Relaxed structures: F-43m HoAuSn(110) on P3221 SiO2(01-11)

2 cells of HoAuSn(110) on 2 of SiO2(01-11), with [1-10] along [2-1-10]; the film is strained by +3.8% and +3.0% in the plane and −2.9% along its normal. The learned potential PET-MAD placed the film on the substrate, for up to three pairs of terminations. DFT then relaxed up to 6 Å on each side of the interface, with the rest of the substrate held and the rest of the film rigid, and the same atoms of each slab alone.

The interface (20 Au, 20 Ho, 72 O, 36 Si and 20 Sn atoms), relaxed in r2SCAN+rVV10:
168
Lattice="4.874 0 0 0 13.6808 0 0 0 56" pbc="T T F"
O 3.545 5.478 7.395
O 1.108 12.318 7.395
O 1.809 3.472 8.194
O 4.245 10.313 8.194
Si 2.731 4.816 8.509
Si 0.294 11.656 8.509
O 4.761 1.616 8.659
O 2.324 8.456 8.659
Si 1.31 2.265 9.079
Si 3.747 9.106 9.079
O 2.303 0.99 9.208
O 4.74 7.83 9.208
O 1.646 5.864 9.298
O 4.083 12.705 9.298
Si 3.807 0.562 9.364
Si 1.37 7.403 9.364
O 3.58 4.306 9.867
O 1.143 11.146 9.867
O 1.1 2.708 10.64
O 3.537 9.549 10.64
O 4.152 0.84 11.31
O 1.715 7.68 11.31
Si 3.594 4.703 11.398
Si 1.157 11.543 11.398
O 4.586 5.973 11.682
O 2.149 12.813 11.682
Si 0.173 2.236 11.832
Si 2.61 9.077 11.832
O 2.179 5.136 12.033
O 4.616 11.976 12.033
O 4.017 3.386 12.261
Si 1.16 6.329 12.252
O 1.58 10.226 12.261
Si 3.597 13.17 12.252
O 1.107 1.922 13.088
O 3.544 8.762 13.088
O 1.107 6.646 13.828
O 3.544 13.487 13.828
Si 1.132 2.183 14.683
Si 3.569 9.024 14.683
O 4.112 5.115 14.831
O 1.675 11.955 14.831
O 2.092 3.444 15.004
O 4.529 10.285 15.004
Si 0.173 6.402 15.119
Si 2.61 13.242 15.119
O 4.529 2.519 15.234
O 2.092 9.36 15.234
O 1.675 0.849 15.406
O 4.112 7.689 15.406
Si 3.569 3.78 15.554
Si 1.132 10.621 15.554
O 1.107 6.158 16.409
O 3.544 12.998 16.409
O 3.544 4.042 17.15
O 1.107 10.882 17.15
Si 1.132 6.419 18.005
Si 3.569 13.259 18.005
O 1.675 2.51 18.153
O 4.112 9.351 18.153
O 4.529 0.84 18.325
O 2.092 7.68 18.325
Si 2.61 3.797 18.44
Si 0.173 10.638 18.44
O 4.529 6.755 18.555
O 2.092 13.595 18.555
O 1.675 5.085 18.727
O 4.112 11.925 18.727
Si 1.132 1.176 18.876
Si 3.569 8.016 18.876
O 3.544 3.553 19.731
O 1.107 10.393 19.731
O 1.107 1.437 20.471
O 3.544 8.277 20.471
Si 3.545 3.813 21.329
O 1.597 6.749 21.288
Si 1.14 10.655 21.334
O 4.496 5.075 21.643
O 4.139 13.574 21.58
Si 2.547 7.992 21.691
O 2.107 11.91 21.671
Si 0.187 1.205 21.796
O 2.062 4.169 21.858
O 4.541 10.986 21.895
O 4.094 2.478 22.041
O 1.693 9.313 22.035
Si 1.108 5.452 22.124
Si 3.575 12.226 22.271
O 3.466 7.594 22.945
O 1.095 1.014 23.122
O 1.151 5.887 23.676
O 3.508 12.414 23.877
Si 3.779 8.033 24.445
O 0.057 9.137 24.448
Si 1.261 1.355 24.698
O 2.312 2.579 24.843
O 4.479 4.179 24.815
Si 0.447 5.539 25.095
O 1.631 11.013 25.091
Si 2.627 12.269 25.233
O 4.155 6.708 25.343
O 2.469 8.493 25.267
O 4.695 1.661 25.417
O 1.857 0.038 25.47
Si 3.698 3.003 25.631
Si 1.168 9.509 25.612
O 1.468 5.636 26.298
O 3.506 12.178 26.585
Ho 2.737 7.01 27.277
Ho 3.336 0.272 27.861
Au 0.713 9.099 27.868
Sn 3.308 3.501 28.127
Sn 3.255 10.457 28.187
Au 0.907 2.034 28.31
Au 3.209 5.724 30.012
Sn 0.729 7.363 30.007
Ho 0.793 4.095 30.228
Au 3.25 12.356 30.21
Sn 0.826 0.231 30.255
Ho 0.811 10.757 30.265
Ho 3.242 0.462 32.44
Au 0.805 2.11 32.441
Sn 3.241 3.805 32.439
Ho 3.242 7.303 32.44
Au 0.805 8.95 32.441
Sn 3.241 10.646 32.439
Sn 0.804 0.385 34.719
Ho 0.805 3.882 34.72
Au 3.242 5.53 34.721
Sn 0.804 7.226 34.719
Ho 0.805 10.723 34.72
Au 3.242 12.37 34.721
Ho 3.242 0.462 37
Au 0.805 2.11 37.001
Sn 3.241 3.805 36.999
Ho 3.242 7.303 37
Au 0.805 8.95 37.001
Sn 3.241 10.646 36.999
Sn 0.804 0.385 39.279
Ho 0.805 3.882 39.28
Au 3.242 5.53 39.281
Sn 0.804 7.226 39.279
Ho 0.805 10.723 39.28
Au 3.242 12.37 39.281
Ho 3.242 0.462 41.56
Au 0.805 2.11 41.56
Sn 3.241 3.805 41.559
Ho 3.242 7.303 41.56
Au 0.805 8.95 41.56
Sn 3.241 10.646 41.559
Sn 0.804 0.385 43.839
Ho 0.805 3.882 43.84
Au 3.242 5.53 43.84
Sn 0.804 7.226 43.839
Ho 0.805 10.723 43.84
Au 3.242 12.37 43.84
Au 0.805 2.084 46.13
Au 0.805 8.925 46.13
Ho 3.243 0.453 46.166
Sn 3.237 3.781 46.163
Ho 3.243 7.294 46.166
Sn 3.237 10.621 46.163
Ho 0.802 3.878 48.385
Au 3.241 5.615 48.409
Ho 0.802 10.719 48.385
Au 3.241 12.456 48.409
Sn 0.8 0.358 48.558
Sn 0.8 7.198 48.558

The strained slab of F-43m HoAuSn(110) alone (20 Au, 20 Ho and 20 Sn atoms), relaxed in r2SCAN+rVV10:
60
Lattice="4.874 0 0 0 13.6808 0 0 0 34.56" pbc="T T F"
Sn 3.212 3.774 6.895
Sn 3.212 10.615 6.894
Ho 3.212 0.442 7.09
Ho 3.212 7.283 7.091
Au 0.775 2.115 7.178
Au 0.774 8.956 7.177
Sn 0.776 0.317 9.293
Ho 0.776 3.866 9.302
Au 3.213 5.505 9.311
Sn 0.776 7.158 9.293
Ho 0.776 10.706 9.302
Au 3.213 12.345 9.311
Ho 3.214 0.421 11.582
Au 0.777 2.068 11.582
Sn 3.213 3.764 11.581
Ho 3.214 7.261 11.582
Au 0.777 8.909 11.582
Sn 3.213 10.604 11.581
Sn 0.776 0.344 13.861
Ho 0.777 3.841 13.862
Au 3.214 5.489 13.862
Sn 0.776 7.184 13.861
Ho 0.777 10.682 13.862
Au 3.214 12.329 13.862
Ho 3.214 0.421 16.142
Au 0.777 2.068 16.142
Sn 3.213 3.764 16.141
Ho 3.214 7.261 16.142
Au 0.777 8.909 16.142
Sn 3.213 10.604 16.141
Sn 0.776 0.344 18.421
Ho 0.777 3.841 18.422
Au 3.214 5.489 18.422
Sn 0.776 7.184 18.421
Ho 0.777 10.682 18.422
Au 3.214 12.329 18.422
Ho 3.214 0.421 20.702
Au 0.777 2.068 20.702
Sn 3.213 3.764 20.701
Ho 3.214 7.261 20.702
Au 0.777 8.909 20.702
Sn 3.213 10.604 20.701
Sn 0.776 0.344 22.981
Ho 0.777 3.841 22.982
Au 3.214 5.489 22.982
Sn 0.776 7.184 22.981
Ho 0.777 10.682 22.982
Au 3.214 12.329 22.982
Ho 3.215 0.412 25.308
Au 0.777 2.043 25.272
Sn 3.209 3.74 25.305
Ho 3.215 7.252 25.308
Au 0.777 8.884 25.272
Sn 3.209 10.58 25.305
Ho 0.774 3.837 27.527
Ho 0.774 10.677 27.527
Au 3.213 5.574 27.551
Au 3.213 12.414 27.551
Sn 0.772 0.317 27.7
Sn 0.772 7.157 27.7
